Relaxed structures from a DFT study of Hf(OEt)4 adsorbed on bare β-Mo2N(001)

They can include metastable forms and reference structures, such as a clean host or a free molecule. Learned potentials proposed many of the starting structures, and made any amorphous part.

A slab (C8H20HfMo64N32O4), relaxed in r2SCAN+rVV10 with the first 48 atoms held:
129
Lattice="12.0144 0 0 0 12.0144 0 0 0 30" pbc="T T F"
Mo 3.004 0 5
Mo 9.011 0 5
Mo 0 3.004 5
Mo 6.007 3.004 5
Mo 3.004 6.007 5
Mo 9.011 6.007 5
Mo 0 9.011 5
Mo 6.007 9.011 5
N 4.505 1.502 5.111
N 10.513 1.502 5.111
N 1.502 4.505 5.111
N 7.509 4.505 5.111
N 4.505 7.509 5.111
N 10.513 7.509 5.111
N 1.502 10.513 5.111
N 7.509 10.513 5.111
Mo 0 0 5.221
Mo 6.007 0 5.221
Mo 3.004 3.004 5.221
Mo 9.011 3.004 5.221
Mo 0 6.007 5.221
Mo 6.007 6.007 5.221
Mo 3.004 9.011 5.221
Mo 9.011 9.011 5.221
Mo 1.502 1.502 6.975
Mo 7.509 1.502 6.975
Mo 4.505 4.505 6.975
Mo 10.513 4.505 6.975
Mo 1.502 7.509 6.975
Mo 7.509 7.509 6.975
Mo 4.505 10.513 6.975
Mo 10.513 10.513 6.975
N 3.004 0 7.085
N 9.011 0 7.085
N 0 3.004 7.085
N 6.007 3.004 7.085
N 3.004 6.007 7.085
N 9.011 6.007 7.085
N 0 9.011 7.085
N 6.007 9.011 7.085
Mo 4.505 1.502 7.196
Mo 10.513 1.502 7.196
Mo 1.502 4.505 7.196
Mo 7.509 4.505 7.196
Mo 4.505 7.509 7.196
Mo 10.513 7.509 7.196
Mo 1.502 10.513 7.196
Mo 7.509 10.513 7.196
N 10.514 4.51 9.031
N 7.509 7.506 9.031
N 1.508 1.499 9.081
N 7.514 1.516 9.079
N 4.519 4.51 9.072
Mo 11.993 5.99 9.124
N 1.489 7.504 9.063
N 4.499 10.511 9.086
N 10.507 10.5 9.076
Mo 5.999 0.015 9.185
Mo 3.024 3.003 9.187
Mo 9.04 3.036 9.176
Mo 6.031 6.026 9.157
Mo 2.978 9.007 9.194
Mo 8.985 8.984 9.174
Mo 0.005 11.998 9.184
Mo 3.005 0 9.312
Mo 9.011 0.001 9.292
Mo 0.006 2.989 9.303
Mo 5.987 2.983 9.3
Mo 3.001 6.008 9.294
Mo 9.01 6.008 9.335
Mo 0.022 9.032 9.298
Mo 6.004 9.02 9.307
Mo 1.513 4.514 10.949
Mo 4.506 1.504 10.964
Mo 10.508 1.472 10.957
Mo 4.494 7.504 10.96
Mo 1.506 10.521 10.963
Mo 7.516 10.542 10.958
Mo 7.486 1.436 11.062
Mo 1.479 1.522 11.063
Mo 4.419 4.477 11.057
Mo 7.488 4.516 11.059
Mo 10.466 4.484 11.12
Mo 7.54 7.517 11.128
Mo 10.533 7.505 11.053
Mo 1.581 7.555 11.065
Mo 4.543 10.502 11.068
Mo 10.545 10.577 11.059
N 0.071 5.994 11.217
N 9.001 2.913 11.291
N 5.933 6.015 11.258
N 9.012 9.095 11.283
N 0.03 0.011 11.396
N 2.985 2.972 11.395
N 3.035 9.055 11.388
N 5.982 12.013 11.399
Hf 9.039 5.991 13.049
O 7.531 4.574 13.231
O 10.472 7.461 13.234
H 1.234 8.198 13.214
O 10.463 4.511 13.285
O 7.565 7.451 13.284
H 10.477 2.474 13.579
H 0.816 3.338 13.655
H 5.699 3.762 13.657
H 8.361 9.27 13.84
H 5.841 5.512 13.947
H 6.591 9.155 13.871
C 6.365 4.551 14.037
H 0.813 6.616 13.971
H 11.23 9.226 13.96
C 10.734 3.4 14.119
C 0.738 7.7 14.068
C 11.303 8.144 14.148
C 7.519 8.611 14.096
C 0.172 3.382 14.541
H 1.296 8.023 14.949
H 10.075 3.444 14.997
H 0.424 4.281 15.107
H 0.385 2.506 15.159
H 10.922 7.959 15.161
C 6.742 4.271 15.477
H 7.25 3.308 15.56
C 7.571 8.223 15.559
H 6.729 7.578 15.817
H 8.5 7.685 15.783
H 7.412 5.048 15.859
H 5.854 4.253 16.112
H 7.541 9.108 16.197

A slab (C8H20HfMo64N32O4), relaxed in r2SCAN+rVV10 with the first 48 atoms held:
129
Lattice="12.0144 0 0 0 12.0144 0 0 0 30" pbc="T T F"
Mo 3.004 0 5
Mo 9.011 0 5
Mo 0 3.004 5
Mo 6.007 3.004 5
Mo 3.004 6.007 5
Mo 9.011 6.007 5
Mo 0 9.011 5
Mo 6.007 9.011 5
N 4.505 1.502 5.111
N 10.513 1.502 5.111
N 1.502 4.505 5.111
N 7.509 4.505 5.111
N 4.505 7.509 5.111
N 10.513 7.509 5.111
N 1.502 10.513 5.111
N 7.509 10.513 5.111
Mo 0 0 5.221
Mo 6.007 0 5.221
Mo 3.004 3.004 5.221
Mo 9.011 3.004 5.221
Mo 0 6.007 5.221
Mo 6.007 6.007 5.221
Mo 3.004 9.011 5.221
Mo 9.011 9.011 5.221
Mo 1.502 1.502 6.975
Mo 7.509 1.502 6.975
Mo 4.505 4.505 6.975
Mo 10.513 4.505 6.975
Mo 1.502 7.509 6.975
Mo 7.509 7.509 6.975
Mo 4.505 10.513 6.975
Mo 10.513 10.513 6.975
N 3.004 0 7.085
N 9.011 0 7.085
N 0 3.004 7.085
N 6.007 3.004 7.085
N 3.004 6.007 7.085
N 9.011 6.007 7.085
N 0 9.011 7.085
N 6.007 9.011 7.085
Mo 4.505 1.502 7.196
Mo 10.513 1.502 7.196
Mo 1.502 4.505 7.196
Mo 7.509 4.505 7.196
Mo 4.505 7.509 7.196
Mo 10.513 7.509 7.196
Mo 1.502 10.513 7.196
Mo 7.509 10.513 7.196
N 7.508 7.513 9.031
N 4.504 10.509 9.033
N 1.498 1.506 9.08
N 7.503 1.487 9.077
N 4.511 4.519 9.074
N 10.519 4.506 9.087
N 1.515 7.515 9.062
Mo 3.027 9.029 9.122
N 10.501 10.508 9.075
Mo 11.996 0.001 9.185
Mo 3 3.022 9.184
Mo 9.017 2.989 9.186
Mo 0.027 6.012 9.194
Mo 6.031 6.031 9.166
Mo 8.989 8.986 9.161
Mo 5.98 11.978 9.178
Mo 2.995 0.012 9.302
Mo 9.031 0.02 9.301
Mo 6.011 3.006 9.29
Mo 12.011 3.001 9.311
Mo 2.982 5.986 9.298
Mo 9.017 6 9.309
Mo -0.001 9.003 9.296
Mo 6.008 9.009 9.335
Mo 1.489 10.504 10.947
Mo 4.508 1.531 10.955
Mo 10.511 1.498 10.963
Mo 1.498 4.49 10.961
Mo 7.5 4.482 10.958
Mo 10.525 7.514 10.964
Mo 1.519 1.474 11.061
Mo 7.529 1.576 11.059
Mo 4.47 4.437 11.058
Mo 10.476 4.511 11.069
Mo 1.427 7.452 11.069
Mo 4.488 7.513 11.054
Mo 7.488 7.516 11.128
Mo 4.546 10.527 11.121
Mo 7.521 10.519 11.06
Mo 10.59 10.532 11.058
N 2.933 9.023 11.211
N 6.012 0.09 11.291
N 6.007 5.928 11.27
N 9.089 9.003 11.269
N 0.009 0.026 11.393
N 2.97 2.988 11.394
N 9.034 3.008 11.4
N 11.981 5.959 11.385
H 1.793 6.7 13.139
Hf 5.992 9.022 13.057
O 4.534 7.569 13.237
O 7.467 10.471 13.218
O 7.438 7.545 13.273
O 4.564 10.505 13.293
H 4.104 0.471 13.582
H 1.977 11.16 13.572
H 8.643 0.019 13.824
H 6.691 5.699 13.804
H 2.095 8.369 13.778
H 6.897 0.331 13.859
H 8.452 5.887 13.917
C 2.214 7.303 13.968
H 3.8 5.845 14.073
C 7.493 6.393 14.093
C 4.03 11.523 14.115
C 7.668 11.586 14.062
C 3.675 6.935 14.159
C 2.588 11.245 14.48
H 1.621 7.031 14.845
H 2.499 10.315 15.045
H 4.64 11.61 15.024
H 2.177 0.047 15.078
H 3.987 7.223 15.172
C 7.353 6.791 15.549
C 7.623 11.147 15.512
H 6.389 7.282 15.723
H 8.403 10.41 15.71
H 8.149 7.48 15.836
H 6.653 10.694 15.75
H 7.398 5.915 16.199
H 7.764 11.998 16.181

A slab (C8H20HfMo64N32O4), relaxed in r2SCAN+rVV10 with the first 48 atoms held:
129
Lattice="12.0144 0 0 0 12.0144 0 0 0 30" pbc="T T F"
Mo 3.004 0 5
Mo 9.011 0 5
Mo 0 3.004 5
Mo 6.007 3.004 5
Mo 3.004 6.007 5
Mo 9.011 6.007 5
Mo 0 9.011 5
Mo 6.007 9.011 5
N 4.505 1.502 5.111
N 10.513 1.502 5.111
N 1.502 4.505 5.111
N 7.509 4.505 5.111
N 4.505 7.509 5.111
N 10.513 7.509 5.111
N 1.502 10.513 5.111
N 7.509 10.513 5.111
Mo 0 0 5.221
Mo 6.007 0 5.221
Mo 3.004 3.004 5.221
Mo 9.011 3.004 5.221
Mo 0 6.007 5.221
Mo 6.007 6.007 5.221
Mo 3.004 9.011 5.221
Mo 9.011 9.011 5.221
Mo 1.502 1.502 6.975
Mo 7.509 1.502 6.975
Mo 4.505 4.505 6.975
Mo 10.513 4.505 6.975
Mo 1.502 7.509 6.975
Mo 7.509 7.509 6.975
Mo 4.505 10.513 6.975
Mo 10.513 10.513 6.975
N 3.004 0 7.085
N 9.011 0 7.085
N 0 3.004 7.085
N 6.007 3.004 7.085
N 3.004 6.007 7.085
N 9.011 6.007 7.085
N 0 9.011 7.085
N 6.007 9.011 7.085
Mo 4.505 1.502 7.196
Mo 10.513 1.502 7.196
Mo 1.502 4.505 7.196
Mo 7.509 4.505 7.196
Mo 4.505 7.509 7.196
Mo 10.513 7.509 7.196
Mo 1.502 10.513 7.196
Mo 7.509 10.513 7.196
N 4.507 4.517 9.044
N 7.496 7.51 9.043
N 1.512 1.509 9.091
N 7.504 1.498 9.075
Mo 9.033 2.983 9.139
N 10.514 4.507 9.074
Mo 5.996 6.018 9.061
N 1.507 7.505 9.076
N 4.512 10.51 9.075
N 10.503 10.507 9.09
Mo -0.001 0.003 9.187
Mo 3.032 3.022 9.197
Mo 0.004 6.003 9.185
Mo 3.003 9.011 9.179
Mo 8.987 8.99 9.196
Mo 6.014 12.01 9.201
Mo 9.016 0.007 9.31
Mo 5.973 3.006 9.306
Mo 12.008 2.997 9.307
Mo 3.006 5.992 9.325
Mo 9.009 6.04 9.301
Mo 0.003 9.012 9.301
Mo 6.027 9.015 9.325
Mo 3.002 12.01 9.304
Mo 4.5 1.466 10.977
Mo 10.506 1.508 10.974
Mo 1.456 4.5 10.961
Mo 7.508 4.502 10.981
Mo 4.494 7.508 11.006
Mo 10.565 7.514 10.961
Mo 1.5 10.512 10.969
Mo 7.51 10.541 10.98
Mo 1.463 1.462 11.074
Mo 7.508 1.55 11.058
Mo 4.422 4.374 11.118
Mo 10.477 4.518 11.06
N 6.005 6.01 11.128
Mo 1.492 7.508 11.062
Mo 7.651 7.593 11.114
Mo 4.49 10.525 11.058
Mo 10.564 10.545 11.072
N 9.032 2.994 11.339
N 2.976 9.039 11.337
N 6.013 0.01 11.375
N 12.013 0.004 11.398
N 2.922 2.94 11.354
N 12.009 6.001 11.38
N 9.103 9.071 11.351
O 4.663 7.317 13.118
O 7.439 7.506 13.217
H 4.329 1.689 13.337
O 4.553 4.53 13.253
Hf 6.212 5.807 13.298
H 7.761 10.373 13.268
H 2.863 6.548 13.772
H 3.005 8.32 13.778
H 6.218 9.708 13.902
H 2.909 3.571 14.019
C 3.543 7.389 13.988
H 9.011 8.477 14.108
C 7.292 9.784 14.077
C 4.629 2.284 14.216
H 5.718 2.365 14.23
C 3.985 3.654 14.215
H 9.172 3.841 14.213
C 7.919 8.408 14.197
H 9.591 5.447 14.822
O 6.933 5.134 14.954
H 7.468 10.369 14.984
H 4.299 1.711 15.086
C 9.244 4.453 15.116
H 4.117 4.113 15.202
H 7.688 7.981 15.181
C 3.99 7.359 15.436
H 4.529 6.437 15.672
H 4.65 8.203 15.65
H 9.984 4.009 15.786
C 7.889 4.546 15.795
H 7.544 3.544 16.084
H 3.126 7.42 16.101
H 7.964 5.139 16.715

The free adsorbate (C8H20HfO4), relaxed in r2SCAN+rVV10:
33
C8H20HfO4
Hf -0.323 0.185 -0.423
C -3.709 -1.767 -1.101
C -2.593 -1.529 -2.1
O -1.534 -0.824 -1.521
H -4.533 -2.314 -1.565
H -3.343 -2.35 -0.253
H -4.093 -0.817 -0.726
H -2.219 -2.486 -2.483
H -2.973 -0.963 -2.96
C 3.41 1.208 -1.749
C 2.04 1.554 -2.301
O 1.026 0.998 -1.517
H 3.549 0.126 -1.725
H 3.519 1.591 -0.733
H 4.195 1.645 -2.37
H 1.944 1.183 -3.329
H 1.912 2.643 -2.335
C 2.77 -1.699 1.191
C 1.326 -1.781 1.647
O 0.497 -0.977 0.859
H 2.862 -2.035 0.157
H 3.13 -0.671 1.249
H 3.408 -2.326 1.817
H 1.242 -1.462 2.693
H 0.973 -2.819 1.595
C -1.358 1.674 2.937
C -1.784 2.281 1.614
O -1.286 1.549 0.531
H -1.721 0.648 3.021
H -0.269 1.656 3.015
H -1.756 2.252 3.775
H -2.879 2.312 1.549
H -1.427 3.315 1.541

A slab (C8H20HfMo64N32O4), relaxed in rev-vdW-DF2 with the first 48 atoms held:
129
Lattice="12.0456 0 0 0 12.0456 0 0 0 30.078" pbc="T T F"
Mo 3.012 0 5.013
Mo 9.034 0 5.013
Mo 0 3.012 5.013
Mo 6.023 3.012 5.013
Mo 3.012 6.023 5.013
Mo 9.034 6.023 5.013
Mo 0 9.034 5.013
Mo 6.023 9.034 5.013
N 4.517 1.506 5.124
N 10.54 1.506 5.124
N 1.506 4.517 5.124
N 7.529 4.517 5.124
N 4.517 7.529 5.124
N 10.54 7.529 5.124
N 1.506 10.54 5.124
N 7.529 10.54 5.124
Mo 0 0 5.235
Mo 6.023 0 5.235
Mo 3.012 3.012 5.235
Mo 9.034 3.012 5.235
Mo 0 6.023 5.235
Mo 6.023 6.023 5.235
Mo 3.012 9.034 5.235
Mo 9.034 9.034 5.235
Mo 1.506 1.506 6.993
Mo 7.529 1.506 6.993
Mo 4.517 4.517 6.993
Mo 10.54 4.517 6.993
Mo 1.506 7.529 6.993
Mo 7.529 7.529 6.993
Mo 4.517 10.54 6.993
Mo 10.54 10.54 6.993
N 3.012 0 7.103
N 9.034 0 7.103
N 0 3.012 7.103
N 6.023 3.012 7.103
N 3.012 6.023 7.103
N 9.034 6.023 7.103
N 0 9.034 7.103
N 6.023 9.034 7.103
Mo 4.517 1.506 7.215
Mo 10.54 1.506 7.215
Mo 1.506 4.517 7.215
Mo 7.529 4.517 7.215
Mo 4.517 7.529 7.215
Mo 10.54 7.529 7.215
Mo 1.506 10.54 7.215
Mo 7.529 10.54 7.215
N 1.509 1.503 9.106
N 7.532 1.516 9.1
N 4.527 4.52 9.096
N 10.539 4.521 9.06
N 1.496 7.526 9.094
N 7.53 7.526 9.061
N 4.515 10.542 9.108
N 10.536 10.529 9.1
Mo 6.018 0.013 9.206
Mo 3.025 3.01 9.207
Mo 9.055 3.036 9.19
Mo 6.046 6.04 9.185
Mo 12.024 6.003 9.181
Mo 2.996 9.037 9.207
Mo 9.014 9.009 9.2
Mo 0.003 12.033 9.205
Mo 9.035 0 9.312
Mo 0.006 3.002 9.324
Mo 6.01 2.998 9.317
Mo 3.009 6.021 9.312
Mo 9.034 6.024 9.35
Mo 0.012 9.045 9.317
Mo 6.018 9.04 9.326
Mo 3.011 12.044 9.329
Mo 4.518 1.505 11.004
Mo 10.537 1.481 10.997
Mo 1.525 4.521 10.996
Mo 4.499 7.526 10.997
Mo 1.506 10.541 11.002
Mo 7.53 10.568 10.996
Mo 7.503 1.443 11.092
Mo 1.489 1.518 11.096
Mo 4.447 4.488 11.087
Mo 7.517 4.526 11.095
Mo 10.551 7.53 11.098
Mo 1.573 7.556 11.089
Mo 4.538 10.524 11.1
Mo 10.567 10.603 11.091
Mo 10.52 4.517 11.157
Mo 7.548 7.529 11.162
N 9.031 2.936 11.299
N 0.075 6.013 11.288
N 5.95 6.03 11.29
N 9.032 9.11 11.311
N 0.026 0.009 11.411
N 3 2.981 11.409
N 3.023 9.063 11.406
N 5.996 12.039 11.411
Hf 9.059 6.011 13.113
O 10.482 4.516 13.317
O 7.549 4.579 13.272
O 7.561 7.464 13.318
O 10.478 7.504 13.283
H 1.157 8.014 13.494
H 10.538 2.469 13.609
H 5.701 3.749 13.646
H 0.84 3.374 13.716
H 11.166 9.395 13.749
H 6.449 9.101 13.888
H 8.218 9.34 13.913
H 5.846 5.496 14.02
C 6.371 4.523 14.073
C 7.41 8.616 14.143
C 10.772 3.405 14.159
C 11.171 8.369 14.172
C 0.551 7.912 14.418
C 0.178 3.415 14.599
H 0.583 6.86 14.734
H 10.095 3.437 15.034
H 10.616 8.404 15.129
H 0.396 2.54 15.23
H 0.412 4.329 15.166
H 1.033 8.541 15.182
H 7.244 3.198 15.549
C 6.73 4.17 15.507
C 7.44 8.223 15.61
H 6.624 7.524 15.844
H 7.392 4.934 15.947
H 8.398 7.738 15.87
H 5.822 4.114 16.126
H 7.332 9.111 16.25

A slab (C8H20HfMo64N32O4), relaxed in vdW-DF2 with the first 48 atoms held:
129
Lattice="12.3616 0 0 0 12.3616 0 0 0 30.867" pbc="T T F"
Mo 3.091 0 5.144
Mo 9.271 0 5.144
Mo 0 3.091 5.144
Mo 6.181 3.091 5.144
Mo 3.091 6.181 5.144
Mo 9.271 6.181 5.144
Mo 0 9.271 5.144
Mo 6.181 9.271 5.144
N 4.635 1.545 5.259
N 10.817 1.545 5.259
N 1.545 4.635 5.259
N 7.726 4.635 5.259
N 4.635 7.726 5.259
N 10.817 7.726 5.259
N 1.545 10.817 5.259
N 7.726 10.817 5.259
Mo 0 0 5.372
Mo 6.181 0 5.372
Mo 3.091 3.091 5.372
Mo 9.271 3.091 5.372
Mo 0 6.181 5.372
Mo 6.181 6.181 5.372
Mo 3.091 9.271 5.372
Mo 9.271 9.271 5.372
Mo 1.545 1.545 7.177
Mo 7.726 1.545 7.177
Mo 4.635 4.635 7.177
Mo 10.817 4.635 7.177
Mo 1.545 7.726 7.177
Mo 7.726 7.726 7.177
Mo 4.635 10.817 7.177
Mo 10.817 10.817 7.177
N 3.091 0 7.29
N 9.271 0 7.29
N 0 3.091 7.29
N 6.181 3.091 7.29
N 3.091 6.181 7.29
N 9.271 6.181 7.29
N 0 9.271 7.29
N 6.181 9.271 7.29
Mo 4.635 1.545 7.404
Mo 10.817 1.545 7.404
Mo 1.545 4.635 7.404
Mo 7.726 4.635 7.404
Mo 4.635 7.726 7.404
Mo 10.817 7.726 7.404
Mo 1.545 10.817 7.404
Mo 7.726 10.817 7.404
N 4.654 4.643 9.348
N 10.817 4.643 9.31
N 1.528 7.72 9.346
N 7.725 7.721 9.31
N 1.552 1.545 9.363
N 7.734 1.564 9.357
Mo 6.21 6.199 9.422
Mo 12.334 6.161 9.412
N 4.63 10.816 9.365
N 10.807 10.798 9.355
Mo 6.173 0.015 9.454
Mo 3.11 3.092 9.459
Mo 9.301 3.131 9.459
Mo 9.241 9.231 9.466
Mo 3.069 9.271 9.461
Mo 0.005 12.346 9.453
Mo 3.091 -0.001 9.62
Mo 9.272 0.001 9.595
Mo 0.003 3.072 9.614
Mo 6.153 3.063 9.606
Mo 3.088 6.178 9.594
Mo 9.27 6.181 9.642
Mo 0.026 9.296 9.605
Mo 6.179 9.285 9.615
Mo 4.638 1.544 11.311
Mo 10.809 1.508 11.299
Mo 1.551 4.655 11.295
Mo 4.629 7.708 11.299
Mo 1.545 10.818 11.309
Mo 7.733 10.856 11.298
Mo 7.686 1.476 11.399
Mo 1.518 1.563 11.406
Mo 4.521 4.577 11.393
Mo 7.696 4.656 11.413
Mo 10.845 7.716 11.413
Mo 1.654 7.783 11.395
Mo 4.666 10.794 11.41
Mo 10.859 10.886 11.397
Mo 10.752 4.611 11.472
Mo 7.783 7.747 11.477
N 9.258 2.983 11.617
N 0.08 6.173 11.551
N 6.099 6.185 11.561
N 9.278 9.376 11.624
N 0.035 0.008 11.724
N 3.056 3.046 11.73
N 3.122 9.315 11.728
N 6.145 12.355 11.725
Hf 9.295 6.173 13.498
O 10.737 4.647 13.692
O 7.756 4.727 13.67
O 7.782 7.662 13.697
O 10.754 7.669 13.678
H 10.834 2.605 14.066
H 5.927 3.868 14.119
H 1.11 8.007 14.053
H 11.491 9.539 14.187
H 0.799 3.565 14.281
H 6.65 9.293 14.278
H 8.405 9.533 14.368
C 6.581 4.654 14.514
H 6.043 5.608 14.462
C 11.014 3.549 14.595
C 11.435 8.53 14.616
C 7.597 8.814 14.553
C 0.475 8.015 14.948
C 0.089 3.615 15.113
H 0.435 6.997 15.341
H 10.299 3.597 15.427
H 10.83 8.59 15.53
H 0.263 4.545 15.658
H 0.954 8.666 15.686
H 0.288 2.773 15.783
H 7.519 3.378 15.998
C 6.982 4.328 15.955
C 7.574 8.393 16.025
H 6.763 7.686 16.213
H 8.52 7.921 16.313
H 7.628 5.11 16.369
H 6.093 4.256 16.588
H 7.427 9.267 16.666
